Relaxed structures from a DFT study of the gas-phase reaction Si(OCH3)3(CH2CH2CH3) + Si(NH2)4 → Si(NH2)3(NHSi(OCH3)2(CH2CH2CH3)) + CH3OH; second reactant: a molecular model of an amino group, surface modeled: silicon nitride

They can include metastable forms and fragments. Learned potentials proposed many of the starting structures.

A free molecule (5 C, 20 H, 4 N, 2 O and 2 Si atoms, singlet), relaxed in ωB97X-D3(BJ):
33
pbc="F F F"
C 1.965 -1.842 -0.598
H 1.65 -1.358 0.341
H 2.138 -2.909 -0.382
H 2.933 -1.406 -0.895
C 0.921 -1.662 -1.701
H 1.237 -2.223 -2.597
H -0.031 -2.116 -1.376
C 0.672 -0.194 -2.076
H 1.607 0.28 -2.425
H -0.023 -0.137 -2.932
Si -0.091 0.853 -0.738
N -1.35 0.101 0.14
H -2.249 0.178 -0.321
Si -1.403 -0.968 1.499
N 0.035 -0.647 2.36
H 0.53 0.223 2.243
H 0.299 -1.166 3.18
N -2.971 -0.685 2.159
H -3.274 0.265 2.312
H -3.308 -1.292 2.891
N -1.403 -2.671 1.277
H -2.21 -3.141 0.898
H -0.545 -3.143 1.039
O 1.01 1.355 0.391
C 2.245 1.925 -0.001
H 2.67 2.468 0.858
H 2.963 1.145 -0.31
H 2.121 2.638 -0.835
O -0.686 2.164 -1.544
C -1.246 3.263 -0.85
H -1.578 4.011 -1.588
H -0.509 3.734 -0.178
H -2.116 2.958 -0.243

The products' complex (6 C, 24 H, 4 N, 3 O and 2 Si atoms, singlet), relaxed in ωB97X-D3(BJ):
39
pbc="F F F"
C -2.013 2.194 0.926
H -3.071 2.026 1.19
H -1.876 1.859 -0.115
H -1.831 3.28 0.957
C -1.082 1.446 1.881
H -0.037 1.644 1.589
H -1.201 1.856 2.899
C -1.316 -0.072 1.908
H -0.656 -0.545 2.654
H -2.348 -0.299 2.23
Si -0.988 -0.931 0.292
O -0.914 -2.538 0.684
C -0.753 -3.515 -0.33
H -0.713 -4.508 0.143
H -1.594 -3.498 -1.044
H 0.182 -3.354 -0.896
O -2.165 -0.702 -0.842
C -3.522 -0.991 -0.566
H -4.072 -1.049 -1.518
H -3.636 -1.954 -0.037
H -3.98 -0.199 0.052
O 2.897 2.238 -2.111
C 1.538 2.584 -2.304
H 0.923 2.387 -1.404
H 1.087 2.048 -3.16
H 1.49 3.662 -2.519
N 2.7 1.064 0.795
H 2.428 1.383 1.71
H 2.987 1.819 0.187
Si 2.027 -0.357 0.124
N 1.977 -1.478 1.411
H 1.356 -2.272 1.418
H 2.706 -1.532 2.103
N 0.428 -0.41 -0.512
H 0.281 -0.028 -1.436
H 2.951 1.268 -2.016
N 3.023 -0.588 -1.287
H 2.759 -1.331 -1.92
H 4.024 -0.607 -1.139
